Relaxed structures from a DFT study of one Ag atom on free-standing monolayer 1H-TaS2 with O in place of one S of the upper face

They can include metastable forms and reference structures, such as a clean host or a free molecule. Learned potentials proposed many of the starting structures, and made any amorphous part.

A slab (AgOS31Ta16), relaxed in rev-vdW-DF2:
49
Lattice="13.3021 0 0 -6.6511 11.52 0 0 0 17" pbc="T T F"
S 0.017 0.007 6.082
S 3.334 0.029 6.328
S 6.65 0.013 6.295
S 9.964 0.038 6.339
S 1.7 2.882 6.296
S 4.984 2.884 6.341
S 8.318 2.891 6.334
S 11.615 2.896 6.275
S 3.341 5.747 6.293
S 0.004 5.771 6.311
S 9.972 5.754 6.284
S -1.647 8.647 6.288
S 1.643 8.64 6.279
S 5.019 8.615 6.303
S 8.311 8.627 6.278
S 6.657 5.759 6.36
Ta 1.562 0.934 7.817
Ta 11.763 0.95 7.769
Ta 0.007 3.81 7.832
Ta -3.321 9.582 7.843
Ta 3.319 9.566 7.814
Ta 6.674 9.704 7.762
Ta 5.03 0.962 7.897
Ta 8.254 0.978 7.893
Ta 6.652 3.813 7.916
Ta 3.326 3.864 7.894
Ta 9.987 3.868 7.878
Ta -1.695 6.727 7.857
Ta 1.71 6.723 7.857
Ta 4.953 6.705 7.891
Ta 8.367 6.73 7.879
Ta 0.002 9.626 7.861
O 6.651 11.504 8.847
S 3.259 0.01 9.392
S 10.055 0 9.377
S 1.645 2.83 9.414
S 11.664 2.821 9.397
S 0.004 5.754 9.389
S 6.66 5.785 9.435
S -1.658 8.65 9.421
S 1.672 8.652 9.413
S 5.031 8.708 9.401
S 8.265 8.707 9.395
S 4.965 2.875 9.468
S 8.345 2.883 9.462
S -3.312 5.763 9.464
S 3.314 5.761 9.473
S 0 11.503 9.478
Ag 5.284 10.778 10.918

A slab (AgOS31Ta16), relaxed in rev-vdW-DF2:
49
Lattice="13.3021 0 0 -6.6511 11.52 0 0 0 17" pbc="T T F"
S 0 0.04 6.13
S 3.326 0.07 6.313
S 6.656 0.061 6.328
S 9.958 0.073 6.314
S 1.678 2.902 6.322
S -3.331 5.79 6.334
S -0.013 5.8 6.319
S 3.343 5.79 6.333
S 4.991 8.644 6.334
S -1.658 8.66 6.311
S 1.654 8.671 6.342
S 4.988 2.913 6.401
S 8.309 2.906 6.368
S 11.619 2.907 6.36
S 6.64 5.783 6.36
S 8.305 8.653 6.373
Ta 1.581 0.941 7.83
Ta 11.711 0.909 7.845
Ta 6.619 9.73 7.804
Ta 4.991 0.946 7.924
Ta 8.306 0.984 7.924
Ta 0.027 3.884 7.88
Ta 3.288 3.897 7.923
Ta 9.95 3.9 7.925
Ta 1.67 6.717 7.889
Ta 4.984 6.735 7.918
Ta 8.318 6.695 7.919
Ta -1.673 6.753 7.893
Ta -3.282 9.673 7.864
Ta -0.031 9.675 7.883
Ta 3.343 9.674 7.856
Ta 6.68 3.892 7.951
O 0.01 0.059 8.883
S 3.245 0.044 9.45
S 1.629 2.84 9.444
S -1.637 2.853 9.419
S -4.976 8.726 9.413
S 1.664 8.686 9.412
S 4.964 8.713 9.448
S 6.656 0.028 9.498
S 10.031 0.045 9.454
S 4.967 2.901 9.468
S 8.33 2.892 9.502
S -3.309 5.805 9.497
S -0.01 5.793 9.457
S 3.319 5.804 9.492
S 6.639 5.813 9.508
S -1.666 8.677 9.451
Ag 6.669 9.948 10.87

A slab (AgOS31Ta16), relaxed in rev-vdW-DF2:
49
Lattice="13.3021 0 0 -6.6511 11.52 0 0 0 17" pbc="T T F"
S 13.26 0.021 6.04
S 6.618 0.035 6.239
S 1.65 2.895 6.237
S 11.569 2.895 6.247
S 3.302 5.769 6.228
S 9.925 5.765 6.234
S 4.972 8.649 6.239
S 1.618 8.662 6.245
S 3.285 0.049 6.309
S 9.937 0.051 6.267
S 4.946 2.903 6.279
S 8.283 2.9 6.285
S -0.039 5.784 6.256
S 6.613 5.782 6.294
S -1.687 8.658 6.283
S 8.249 8.65 6.288
Ta 11.709 0.945 7.771
Ta 1.489 0.962 7.774
Ta 5.01 0.986 7.836
Ta 8.25 0.971 7.841
Ta -0.036 3.822 7.783
Ta 3.282 3.884 7.826
Ta 9.945 3.885 7.839
Ta -1.741 6.703 7.808
Ta 1.669 6.726 7.8
Ta 4.915 6.741 7.827
Ta 8.316 6.711 7.833
Ta -3.369 9.608 7.795
Ta 3.306 9.615 7.788
Ta -0.013 9.666 7.811
Ta 6.585 9.748 7.768
Ta 6.625 3.839 7.852
O 13.266 0.009 8.803
S 10.005 0.029 9.345
S -0.032 5.764 9.34
S 6.62 0.01 9.431
S 3.228 0.08 9.356
S 11.619 2.847 9.359
S 1.606 2.857 9.362
S 4.931 2.903 9.401
S 8.297 2.893 9.407
S 3.281 5.78 9.411
S 6.608 5.796 9.385
S 9.948 5.776 9.43
S -1.644 8.63 9.374
S 1.638 8.662 9.356
S 4.986 8.708 9.359
S 8.189 8.682 9.369
Ag -3.356 9.627 10.96

A slab (AgOS31Ta16), relaxed in rev-vdW-DF2:
49
Lattice="13.3021 0 0 -6.6511 11.52 0 0 0 17" pbc="T T F"
Ag 6.679 9.491 6.076
S -0.005 0.068 7.518
S 3.33 0.029 7.721
S 6.655 0.02 7.737
S 9.955 0.035 7.721
S 1.676 2.874 7.748
S -0.015 5.768 7.745
S -1.657 8.628 7.745
S 4.955 8.594 7.746
S 4.986 2.881 7.81
S 8.311 2.873 7.776
S 11.617 2.878 7.785
S 3.333 5.753 7.757
S 6.641 5.757 7.775
S 9.977 5.753 7.759
S -4.967 8.603 7.785
S 1.65 8.637 7.774
Ta 1.611 0.91 9.257
Ta 4.997 0.908 9.333
Ta 8.3 0.946 9.332
Ta 11.682 0.877 9.273
Ta 0.025 3.853 9.311
Ta 3.298 3.859 9.345
Ta 9.941 3.861 9.349
Ta -1.67 6.716 9.325
Ta 1.663 6.681 9.32
Ta 4.978 6.69 9.345
Ta 8.321 6.65 9.35
Ta -3.28 9.65 9.299
Ta -0.033 9.647 9.315
Ta 3.336 9.654 9.29
Ta 6.618 9.722 9.282
Ta 6.684 3.851 9.359
O 0.015 0.029 10.236
S 11.665 2.818 10.844
S 1.67 8.648 10.841
S 5.017 8.68 10.831
S 8.278 8.691 10.802
S 3.256 0.023 10.87
S 6.656 0.002 10.916
S 10.019 0.021 10.875
S 1.63 2.806 10.866
S 4.972 2.866 10.88
S 8.322 2.854 10.917
S -3.307 5.767 10.924
S -0.011 5.758 10.892
S 3.317 5.769 10.916
S 6.637 5.772 10.923
S -1.672 8.64 10.88

A slab (AgOS31Ta16), relaxed in rev-vdW-DF2:
49
Lattice="13.3021 0 0 -6.6511 11.52 0 0 0 17" pbc="T T F"
Ag 4.801 10.53 6.027
S 0.001 0.001 7.592
S 3.324 0.017 7.823
S 1.688 2.889 7.774
S 4.978 2.885 7.816
S 8.314 2.887 7.832
S 11.612 2.871 7.807
S 3.324 5.743 7.788
S 9.966 5.749 7.805
S -0.006 5.765 7.825
S -1.656 8.643 7.798
S 1.653 8.646 7.815
S 5.007 8.623 7.808
S 8.286 8.639 7.817
S -0.015 11.518 7.804
S 9.971 0.021 7.855
S 6.65 5.759 7.86
Ta 1.591 0.979 9.317
Ta 0.017 3.795 9.347
Ta 11.767 0.95 9.356
Ta 5.017 0.98 9.389
Ta 8.236 0.979 9.397
Ta 6.634 3.795 9.407
Ta 3.322 3.85 9.38
Ta 9.973 3.851 9.395
Ta -1.695 6.726 9.372
Ta 1.704 6.713 9.374
Ta 4.932 6.693 9.39
Ta 8.347 6.722 9.396
Ta -3.321 9.588 9.363
Ta -0.011 9.61 9.381
Ta 3.323 9.555 9.392
Ta 6.655 9.703 9.352
O -6.619 11.501 10.308
S 3.254 0.007 10.894
S 10.024 0.021 10.87
S 1.65 2.836 10.926
S 11.653 2.843 10.927
S -0.007 5.746 10.901
S 6.649 5.773 10.934
S -1.669 8.641 10.942
S 1.648 8.638 10.944
S 5.043 8.663 10.908
S 8.277 8.687 10.925
S 4.956 2.879 10.967
S 8.327 2.883 10.966
S 3.308 5.744 10.973
S -3.317 5.758 10.97
S -0.021 11.504 10.973

A slab (AgOS31Ta16), relaxed in rev-vdW-DF2:
49
Lattice="13.3021 0 0 -6.6511 11.52 0 0 0 17" pbc="T T F"
Ag -4.812 10.477 6.026
S -0.002 0.002 7.589
S 3.323 0.024 7.843
S 6.659 0.004 7.793
S 9.965 0.022 7.807
S 1.684 2.869 7.804
S 4.983 2.886 7.84
S 8.315 2.881 7.816
S 11.611 2.883 7.798
S 9.977 5.749 7.793
S -0.007 5.767 7.817
S 3.334 5.753 7.796
S 6.646 5.762 7.848
S -1.663 8.643 7.808
S 1.651 8.644 7.808
S 5.01 8.63 7.803
S 8.293 8.63 7.831
Ta 11.704 0.934 9.312
Ta 0.002 3.814 9.349
Ta 1.544 0.946 9.356
Ta 5.056 0.96 9.392
Ta 8.287 0.966 9.384
Ta 6.679 3.817 9.405
Ta 3.319 3.864 9.392
Ta 9.963 3.858 9.383
Ta -1.694 6.72 9.376
Ta 1.693 6.712 9.368
Ta 4.958 6.719 9.391
Ta 8.356 6.676 9.391
Ta -3.3 9.576 9.398
Ta -0.006 9.624 9.377
Ta 3.34 9.598 9.351
Ta 6.614 9.706 9.351
O 6.645 11.516 10.313
S 3.272 0.029 10.883
S 10.034 0.013 10.896
S 1.648 2.841 10.929
S 11.654 2.827 10.905
S 0 5.75 10.91
S 6.644 5.775 10.942
S 1.669 8.646 10.919
S 5.017 8.678 10.927
S 8.259 8.674 10.891
S 4.971 2.881 10.95
S 8.334 2.871 10.964
S -3.31 5.752 10.974
S 3.315 5.764 10.969
S -1.651 8.636 10.952
S 0.013 11.509 10.974

A slab (OS31Ta16), relaxed in rev-vdW-DF2:
48
Lattice="13.3021 0 0 -6.6511 11.52 0 0 0 17" pbc="T T F"
S 0 0.001 6.813
S 3.316 0.025 7.016
S 6.652 0.018 7.017
S 9.962 0.027 7.017
S 1.682 2.869 7.003
S 11.618 2.871 7.049
S -0.013 5.764 7.018
S 3.341 5.755 7.013
S 9.97 5.758 7.029
S -1.667 8.634 7.01
S 1.658 8.644 7.038
S 5.005 8.617 7.007
S 4.983 2.88 7.074
S 8.309 2.878 7.05
S 6.644 5.765 7.057
S 8.29 8.636 7.054
Ta 1.567 0.922 8.534
Ta 11.714 0.874 8.548
Ta 4.993 0.924 8.609
Ta 8.299 0.954 8.609
Ta 0.034 3.833 8.568
Ta 6.663 3.846 8.631
Ta 3.289 3.866 8.606
Ta 9.954 3.855 8.613
Ta -1.675 6.725 8.586
Ta 1.682 6.687 8.579
Ta 4.964 6.721 8.608
Ta 8.321 6.699 8.615
Ta -3.307 9.624 8.574
Ta -0.027 9.629 8.581
Ta 3.371 9.616 8.56
Ta 6.6 9.71 8.552
O 0.029 0.01 9.551
S 3.25 0.016 10.135
S 10.023 0.011 10.135
S 1.641 2.818 10.142
S 11.667 2.824 10.111
S -0.007 5.754 10.136
S -1.671 8.641 10.15
S 1.67 8.649 10.109
S 5.021 8.673 10.146
S 8.274 8.699 10.114
S 4.964 2.871 10.158
S 8.324 2.866 10.187
S -3.311 5.768 10.182
S 3.319 5.766 10.184
S 6.64 5.782 10.181
S 0.002 11.514 10.184
